Relaxed crystal structures

Sc6Ni2N (P21/c), relaxed in r2SCAN:
{"group": "P2_1/c", "cell": {"a": 5.946, "b": 6.205, "c": 10.548, "beta": 123.86}, "sites": [["Sc", "4e", 0.1372, 0.0341, 0.2425], ["Sc", "4e", 0.2436, 0.7011, 0.0558], ["Sc", "4e", 0.3562, 0.1891, 0.0528], ["Ni", "4e", 0.2771, 0.0672, 0.7532], ["N", "2a", 0, 0, 0]]}

Sc2Ni4Ga3 (R-3m), relaxed in r2SCAN:
{"group": "R-3m", "cell": {"a": 4.261, "c": 24.43}, "sites": [["Sc", "6c", 0, 0, 0.4061], ["Ni", "6c", 0, 0, 0.1], ["Ni", "6c", 0, 0, 0.2978], ["Ga", "3a", 0, 0, 0], ["Ga", "6c", 0, 0, 0.1958]]}
